Relaxed structures: Immm K2PtS2(011) on Fd-3m Si(111)

5 cells of K2PtS2(011) on 8 of Si(111), with [3-11] along [10-1]; the film is strained by +0.8% and −3.9% in the plane and +1.6% along its normal. The learned potential PET-MAD placed the film on the substrate, for up to three pairs of terminations. DFT then relaxed up to 6 Å on each side of the interface, with the rest of the substrate held and the rest of the film rigid, and the same atoms of each slab alone.

The interface (8 H, 40 K, 20 Pt, 40 S and 128 Si atoms), relaxed in r2SCAN+rVV10:
236
Lattice="-7.6806 0 0 3.8403 -13.3032 0 0 0 60.48" pbc="T T F"
H -3.829 -13.297 6.808
H 0.012 -13.297 6.808
H -1.909 -9.972 6.808
H 1.932 -9.972 6.808
H -3.829 -6.646 6.808
H 0.012 -6.646 6.808
H -5.749 -3.32 6.808
H -1.909 -3.32 6.808
Si -3.832 -13.299 8.302
Si 0.009 -13.299 8.302
Si -1.912 -9.973 8.302
Si 1.929 -9.973 8.302
Si -3.832 -6.648 8.302
Si 0.009 -6.648 8.302
Si -5.752 -3.322 8.302
Si -1.912 -3.322 8.302
Si -1.913 -12.192 9.058
Si 1.928 -12.192 9.058
Si -3.833 -8.866 9.058
Si 0.008 -8.866 9.058
Si -5.753 -5.54 9.058
Si -1.913 -5.54 9.058
Si -3.833 -2.215 9.058
Si 0.008 -2.215 9.058
Si -1.911 -12.191 11.407
Si 1.929 -12.191 11.407
Si -3.831 -8.865 11.407
Si 0.009 -8.865 11.407
Si -5.751 -5.539 11.407
Si -1.911 -5.539 11.407
Si -3.831 -2.214 11.407
Si 0.009 -2.214 11.407
Si -3.831 -11.083 12.186
Si 0.01 -11.083 12.186
Si -1.911 -7.757 12.186
Si 1.93 -7.757 12.186
Si -3.831 -4.431 12.186
Si 0.01 -4.431 12.186
Si -5.751 -1.106 12.186
Si -1.911 -1.106 12.186
Si -3.84 -11.086 14.533
Si 0 -11.086 14.533
Si -1.92 -7.76 14.533
Si 1.92 -7.76 14.533
Si -3.84 -4.434 14.533
Si 0 -4.434 14.533
Si -5.76 -1.109 14.533
Si -1.92 -1.109 14.533
Si -1.92 -9.977 15.317
Si 1.92 -9.977 15.317
Si -3.84 -6.652 15.317
Si 0 -6.652 15.317
Si -5.76 -3.326 15.317
Si -1.92 -3.326 15.317
Si -3.84 0 15.317
Si 0 0 15.317
Si -1.92 -9.977 17.669
Si 1.92 -9.977 17.669
Si -3.84 -6.652 17.669
Si 0 -6.652 17.669
Si -5.76 -3.326 17.669
Si -1.92 -3.326 17.669
Si -3.84 0 17.669
Si 0 0 17.669
Si -1.92 -12.195 18.453
Si 1.92 -12.195 18.453
Si -3.84 -8.869 18.453
Si 0 -8.869 18.453
Si -5.76 -5.543 18.453
Si -1.92 -5.543 18.453
Si -3.84 -2.217 18.453
Si 0 -2.217 18.453
Si -1.92 -12.195 20.804
Si 1.92 -12.195 20.804
Si -3.84 -8.869 20.804
Si 0 -8.869 20.804
Si -5.76 -5.543 20.804
Si -1.92 -5.543 20.804
Si -3.84 -2.217 20.804
Si 0 -2.217 20.804
Si -3.84 -11.086 21.588
Si 0 -11.086 21.588
Si -1.92 -7.76 21.588
Si 1.92 -7.76 21.588
Si -3.84 -4.434 21.588
Si 0 -4.434 21.588
Si -5.76 -1.109 21.588
Si -1.92 -1.109 21.588
Si -3.84 -11.086 23.94
Si 0 -11.086 23.94
Si -1.92 -7.76 23.94
Si 1.92 -7.76 23.94
Si -3.84 -4.434 23.94
Si 0 -4.434 23.94
Si -5.76 -1.109 23.94
Si -1.92 -1.109 23.94
Si -1.92 -9.977 24.724
Si 1.92 -9.977 24.724
Si -3.84 -6.652 24.724
Si 0 -6.652 24.724
Si -5.76 -3.326 24.724
Si -1.92 -3.326 24.724
Si -3.84 0 24.724
Si 0 0 24.724
Si 3.819 -13.288 27.045
Si 0.003 -13.268 27.093
Si -1.93 -9.964 27.057
Si 1.907 -9.958 27.083
Si -3.864 -6.651 27.094
Si -0.002 -6.614 27.114
Si -5.766 -3.297 27.097
Si -1.945 -3.318 27.07
Si -1.958 -12.177 27.811
Si -0.027 -8.843 27.841
Si -0.042 -2.193 27.82
Si 1.942 -12.165 27.883
Si -3.84 -8.872 27.868
Si -5.748 -5.504 27.916
Si -1.96 -5.526 27.88
Si -3.832 -2.182 27.876
Si -1.95 -12.246 30.13
Si -0.06 -8.92 30.182
Si -3.961 -8.841 30.241
Si -0.022 -2.211 30.156
Si -3.943 -2.102 30.242
Si 1.852 -12.103 30.258
Si -5.846 -5.569 30.293
Si -1.994 -5.494 30.278
Si -1.981 -7.771 30.822
Si -3.798 -11.083 31.012
Si -0.132 -11.109 31.008
Si 1.787 -7.795 31.034
Si -0.064 -4.402 30.96
Si -3.956 -4.309 31.046
Si -5.881 -1.081 31.05
Si -1.925 -1.044 30.958
S -2.053 -0.682 33.219
S -4.217 -3.558 33.329
S -3.678 -11.051 33.367
K -1.043 -12.959 33.532
K 1.137 -10.15 33.54
K -1.855 -5.453 33.502
K 0.531 -2.665 33.526
K -4.246 -7.851 33.624
S -1.294 -8.349 33.82
S 0.962 -5.788 33.947
Pt 3.434 -12.986 34.615
Pt -2.554 -2.47 34.647
Pt -1.966 -10.278 34.924
Pt -4.83 -5.066 35.03
Pt 0.424 -7.619 35.274
S -0.975 -1.459 36.061
S -2.633 -12.217 36.154
S -3.027 -4.143 36.244
S -0.245 -9.627 36.392
S -5.429 -6.797 36.53
K -5.421 -2.07 36.733
K 0.654 -12.653 36.763
K -4.729 -9.961 36.791
K -2.366 -7.319 36.822
K -0.036 -4.677 36.816
K -1.412 -10.695 38.993
K 0.892 -8.035 38.993
K -4.484 -5.374 38.993
K -2.18 -2.713 38.993
K -7.556 -0.053 38.993
S 1.643 -11.172 39.483
S -3.733 -8.512 39.483
S -1.429 -5.851 39.483
S 0.875 -3.19 39.483
S -4.502 -0.53 39.483
Pt 1.178 -13.112 40.746
Pt -4.198 -10.452 40.746
Pt -1.894 -7.791 40.746
Pt 0.41 -5.13 40.746
Pt -4.966 -2.47 40.746
S 3.019 -12.392 42.004
S -2.358 -9.732 42.004
S -0.054 -7.071 42.004
S -5.43 -4.41 42.004
S -3.126 -1.75 42.004
K -1.608 -12.873 42.496
K 0.696 -10.212 42.496
K -4.68 -7.551 42.496
K -2.376 -4.891 42.496
K -0.072 -2.23 42.496
K -3.704 -10.948 44.706
K -1.4 -8.288 44.706
K 0.904 -5.627 44.706
K -4.472 -2.966 44.706
K -2.168 -0.306 44.706
S -0.649 -11.425 45.196
S 1.655 -8.765 45.196
S -3.722 -6.104 45.196
S -1.417 -3.443 45.196
S -6.794 -0.783 45.196
Pt 1.19 -10.705 46.458
Pt -4.186 -8.044 46.458
Pt -1.882 -5.384 46.458
Pt 0.422 -2.723 46.458
Pt -4.954 -0.062 46.458
S 0.726 -12.646 47.717
S -4.65 -9.985 47.717
S -2.346 -7.324 47.717
S -0.042 -4.664 47.717
S -5.418 -2.003 47.717
K 3.781 -13.126 48.209
K -1.596 -10.465 48.209
K 0.709 -7.805 48.209
K -4.668 -5.144 48.209
K -2.364 -2.483 48.209
K 1.69 -11.159 50.367
K -3.687 -8.498 50.367
K -1.382 -5.837 50.367
K -6.759 -3.177 50.367
K -4.455 -0.516 50.367
S -2.919 -11.63 50.886
S -0.615 -8.969 50.886
S 1.69 -6.309 50.886
S -3.687 -3.648 50.886
S -1.383 -0.988 50.886
Pt -1.061 -10.917 52.14
Pt 1.243 -8.256 52.14
Pt -4.133 -5.595 52.14
Pt -1.829 -2.935 52.14
Pt -7.205 -0.274 52.14
S -1.542 -12.835 53.41
S 0.762 -10.174 53.41
S -4.615 -7.513 53.41
S -2.31 -4.853 53.41
S -0.006 -2.192 53.41
K 1.515 -13.224 53.773
K -3.862 -10.563 53.773
K -1.558 -7.903 53.773
K 0.747 -5.242 53.773
K -4.63 -2.581 53.773

The strained slab of Immm K2PtS2(011) alone (40 K, 20 Pt and 40 S atoms), relaxed in r2SCAN+rVV10:
100
Lattice="-7.6806 0 0 3.8403 -13.3032 0 0 0 33.6" pbc="T T F"
K -1.583 -13.109 6.632
K 0.721 -10.449 6.632
K -4.656 -7.788 6.632
K -2.352 -5.128 6.632
K -0.047 -2.467 6.632
S -3.904 -10.855 6.949
S -1.6 -8.194 6.949
S 0.704 -5.534 6.949
S -4.672 -2.873 6.949
S -2.368 -0.212 6.949
Pt 3.291 -12.77 8.235
Pt -2.086 -10.11 8.235
Pt 0.218 -7.449 8.235
Pt -5.158 -4.788 8.235
Pt -2.854 -2.128 8.235
S -2.535 -12.054 9.504
S -0.231 -9.393 9.504
S -5.607 -6.732 9.504
S -3.303 -4.072 9.504
S -0.999 -1.411 9.504
K 0.546 -12.535 10.018
K 2.851 -9.874 10.018
K -2.526 -7.214 10.018
K -0.222 -4.553 10.018
K -5.598 -1.893 10.018
K -3.845 -13.229 12.194
K -1.541 -10.568 12.194
K 0.763 -7.908 12.194
K -4.613 -5.247 12.194
K -2.309 -2.586 12.194
S 1.514 -11.045 12.685
S -3.863 -8.385 12.685
S -1.559 -5.724 12.685
S 0.746 -3.063 12.685
S -4.631 -0.403 12.685
Pt 1.049 -12.985 13.947
Pt -4.327 -10.325 13.947
Pt -2.023 -7.664 13.947
Pt 0.281 -5.003 13.947
Pt -5.095 -2.343 13.947
S 2.889 -12.265 15.205
S -2.487 -9.605 15.205
S -0.183 -6.944 15.205
S -5.559 -4.284 15.205
S -3.255 -1.623 15.205
K -1.737 -12.746 15.698
K 0.567 -10.085 15.698
K -4.809 -7.424 15.698
K -2.505 -4.764 15.698
K -0.201 -2.103 15.698
K -3.833 -10.821 17.907
K -1.529 -8.161 17.907
K 0.775 -5.5 17.907
K -4.601 -2.84 17.907
K -2.297 -0.179 17.907
S -0.779 -11.298 18.398
S 1.526 -8.638 18.398
S -3.851 -5.977 18.398
S -1.547 -3.316 18.398
S -6.923 -0.656 18.398
Pt -1.243 -13.239 19.66
Pt 1.061 -10.578 19.66
Pt -4.315 -7.917 19.66
Pt -2.011 -5.257 19.66
Pt 0.293 -2.596 19.66
S 0.597 -12.519 20.918
S -4.779 -9.858 20.918
S -2.475 -7.197 20.918
S -0.171 -4.537 20.918
S -5.547 -1.876 20.918
K 3.651 -12.999 21.41
K -1.725 -10.338 21.41
K 0.579 -7.678 21.41
K -4.797 -5.017 21.41
K -2.493 -2.356 21.41
K 1.561 -11.032 23.568
K -3.816 -8.371 23.568
K -1.512 -5.71 23.568
K 0.793 -3.05 23.568
K -4.584 -0.389 23.568
S -3.048 -11.503 24.088
S -0.744 -8.842 24.088
S 1.56 -6.182 24.088
S -3.816 -3.521 24.088
S -1.512 -0.861 24.088
Pt -1.19 -10.79 25.341
Pt 1.114 -8.129 25.341
Pt -4.262 -5.468 25.341
Pt -1.958 -2.808 25.341
Pt -7.335 -0.147 25.341
S -1.672 -12.707 26.611
S 0.633 -10.047 26.611
S -4.744 -7.386 26.611
S -2.44 -4.726 26.611
S -0.136 -2.065 26.611
K 1.385 -13.097 26.974
K -3.991 -10.436 26.974
K -1.687 -7.776 26.974
K 0.617 -5.115 26.974
K -4.759 -2.454 26.974
